Relaxed crystal structures

Ta3WS8 (Imm2), relaxed in vdW-DF-cx:
{"group": "Imm2", "cell": {"a": 3.268, "b": 23.852, "c": 5.67}, "sites": [["Ta", "2a", 0, 0, 0], ["Ta", "4d", 0, 0.2499, 0.0028], ["W", "2b", 0, 0.5, 0.0063], ["S", "4d", 0, 0.0643, 0.3412], ["S", "4d", 0, 0.184, 0.6695], ["S", "4d", 0, 0.3162, 0.6699], ["S", "4d", 0, 0.4345, 0.3328]]}

Ta3NbS8 (Imm2), relaxed in vdW-DF-cx:
{"group": "Imm2", "cell": {"a": 3.301, "b": 23.763, "c": 5.723}, "sites": [["Ta", "2a", 0, 0, 0], ["Ta", "4d", 0, 0.25, -0.0054], ["Nb", "2b", 0, 0.5, -0.0104], ["S", "4d", 0, 0.0666, 0.3275], ["S", "4d", 0, 0.1841, 0.6614], ["S", "4d", 0, 0.3159, 0.6613], ["S", "4d", 0, 0.4347, 0.3281]]}

TiTa3S8 (P-3m1), relaxed in vdW-DF-cx:
{"group": "P-3m1", "cell": {"a": 6.678, "c": 5.81}, "sites": [["Ti", "1a", 0, 0, 0], ["Ta", "3e", 0.5, 0, 0], ["S", "6i", 0.1649, 0.8351, 0.2594], ["S", "2d", "1/3", "2/3", 0.7346]]}

PdAu3S8 (P2/m), relaxed in vdW-DF-cx:
{"group": "P2/m", "cell": {"a": 4.76, "b": 3.788, "c": 12.83, "beta": 90.41}, "sites": [["Pd", "1a", 0, 0, 0], ["Au", "1c", 0, 0, 0.5], ["Au", "2n", 0.4926, 0.5, 0.2394], ["S", "2m", 0.1532, 0, 0.1883], ["S", "2m", 0.819, 0, 0.2871], ["S", "2n", 0.6822, 0.5, 0.0416], ["S", "2n", 0.3256, 0.5, 0.4528]]}

HfNb3S8 (P2/m), relaxed in vdW-DF-cx:
{"group": "P2/m", "cell": {"a": 11.762, "b": 3.392, "c": 5.807, "beta": 89.58}, "sites": [["Hf", "1a", 0, 0, 0], ["Nb", "1d", 0.5, 0, 0], ["Nb", "2n", 0.2668, 0.5, -0.0045], ["S", "2m", 0.175, 0, 0.2512], ["S", "2n", 0.4199, 0.5, 0.2698], ["S", "2m", 0.6618, 0, 0.2755], ["S", "2n", 0.9091, 0.5, 0.2597]]}

ZrTa3S8 (Pmma), relaxed in vdW-DF-cx:
{"group": "Pmma", "cell": {"a": 11.89, "b": 3.35, "c": 11.648}, "sites": [["Zr", "2e", 0.25, 0, -0.0027], ["Ta", "2f", 0.25, 0.5, 0.2613], ["Ta", "2e", 0.25, 0, 0.4996], ["Ta", "2f", 0.25, 0.5, 0.7388], ["S", "4i", 0.1203, 0, 0.1741], ["S", "4j", 0.1173, 0.5, 0.4206], ["S", "4i", 0.1176, 0, 0.6646], ["S", "4j", 0.1168, 0.5, 0.9053]]}

TaNb3S8 (P-6m2), relaxed in vdW-DF-cx:
{"group": "P-6m2", "cell": {"a": 3.306, "c": 24.326}, "sites": [["Ta", "1c", "1/3", "2/3", 0], ["Nb", "2i", "2/3", "1/3", 0.2506], ["Nb", "1d", "1/3", "2/3", 0.5], ["S", "2i", "2/3", "1/3", 0.0644], ["S", "2h", "1/3", "2/3", 0.1861], ["S", "2h", "1/3", "2/3", 0.3149], ["S", "2i", "2/3", "1/3", 0.4356]]}

TiNb3S8 (P2/m), relaxed in vdW-DF-cx:
{"group": "P2/m", "cell": {"a": 11.556, "b": 3.334, "c": 5.775, "beta": 89.79}, "sites": [["Ti", "1a", 0, 0, 0], ["Nb", "1d", 0.5, 0, 0], ["Nb", "2n", 0.2602, 0.5, -0.0029], ["S", "2m", 0.1665, 0, 0.2541], ["S", "2n", 0.4178, 0.5, 0.2726], ["S", "2m", 0.6648, 0, 0.277], ["S", "2n", 0.9175, 0.5, 0.2516]]}

TiTa3S8 (P2/m), relaxed in vdW-DF-cx:
{"group": "P2/m", "cell": {"a": 11.565, "b": 3.336, "c": 5.813, "beta": 89.93}, "sites": [["Ti", "1a", 0, 0, 0], ["Ta", "1d", 0.5, 0, 0], ["Ta", "2n", 0.2567, 0.5, -0.0022], ["S", "2m", 0.1666, 0, 0.254], ["S", "2n", 0.4177, 0.5, 0.2677], ["S", "2m", 0.6654, 0, 0.2709], ["S", "2n", 0.9171, 0.5, 0.2508]]}

Ta3SeS8 (P21/m), relaxed in vdW-DF-cx:
{"group": "P2_1/m", "cell": {"a": 14.992, "b": 3.332, "c": 8.808, "beta": 97.24}, "sites": [["Ta", "2e", 0.0957, 0.25, 0.6709], ["Ta", "2e", 0.4269, 0.25, 0.6589], ["Ta", "2e", 0.7634, 0.25, 0.6672], ["S", "2e", 0.2541, 0.25, 0.5473], ["S", "2e", 0.5867, 0.25, 0.5539], ["S", "2e", 0.9199, 0.25, 0.5476], ["Se", "2e", 0.1369, 0.25, 0.1536], ["S", "2e", 0.4874, 0.25, 0.1686], ["S", "2e", 0.8056, 0.25, 0.1848], ["S", "2e", 0.3049, 0.25, 0.1742], ["S", "2e", 0.6339, 0.25, 0.1675], ["S", "2e", 0.9775, 0.25, 0.1719]]}

Ta3SeS8 (P21/m), relaxed in vdW-DF-cx:
{"group": "P2_1/m", "cell": {"a": 4.955, "b": 3.332, "c": 26.54, "beta": 97.65}, "sites": [["Ta", "2e", 0.2885, 0.25, 0.2205], ["Ta", "2e", 0.2851, 0.25, 0.5547], ["Ta", "2e", 0.2917, 0.25, 0.8905], ["S", "2e", 0.7599, 0.25, 0.181], ["S", "2e", 0.7605, 0.25, 0.5166], ["S", "2e", 0.763, 0.25, 0.8511], ["S", "2e", 0.4256, 0.25, 0.056], ["Se", "2e", 0.4128, 0.25, 0.3861], ["S", "2e", 0.4283, 0.25, 0.7261], ["S", "2e", 0.9141, 0.25, 0.0558], ["S", "2e", 0.9099, 0.25, 0.39], ["S", "2e", 0.9181, 0.25, 0.7259]]}

Ta3SeS8 (P21/m), relaxed in r2SCAN+D3:
{"group": "P2_1/m", "cell": {"a": 4.964, "b": 3.35, "c": 26.671, "beta": 97.71}, "sites": [["Ta", "2e", 0.2901, 0.25, 0.2206], ["Ta", "2e", 0.2853, 0.25, 0.5546], ["Ta", "2e", 0.2908, 0.25, 0.891], ["S", "2e", 0.7606, 0.25, 0.1799], ["S", "2e", 0.7603, 0.25, 0.5159], ["S", "2e", 0.7612, 0.25, 0.8503], ["S", "2e", 0.4267, 0.25, 0.057], ["Se", "2e", 0.4158, 0.25, 0.3867], ["S", "2e", 0.4269, 0.25, 0.7275], ["S", "2e", 0.9163, 0.25, 0.0568], ["S", "2e", 0.9092, 0.25, 0.3907], ["S", "2e", 0.9177, 0.25, 0.7273]]}

Ta3SeS8 (P21/m), relaxed in vdW-DF-cx:
{"group": "P2_1/m", "cell": {"a": 9.577, "b": 3.343, "c": 14.768, "beta": 110.3}, "sites": [["Ta", "2e", 0.8517, 0.25, 0.8797], ["Ta", "2e", 0.1841, 0.75, 0.7951], ["Ta", "2e", 0.2031, 0.25, 0.541], ["S", "2e", 0.0595, 0.75, 0.9343], ["Se", "2e", 0.6594, 0.75, 0.9096], ["S", "2e", 0.7031, 0.75, 0.7593], ["S", "2e", 0.9773, 0.25, 0.7505], ["S", "2e", 0.3326, 0.25, 0.9161], ["S", "2e", 0.3181, 0.25, 0.7259], ["S", "2e", 0.0553, 0.75, 0.5948], ["S", "2e", 0.4106, 0.75, 0.5712], ["S", "2e", 0.2549, 0.75, 0.4292]]}
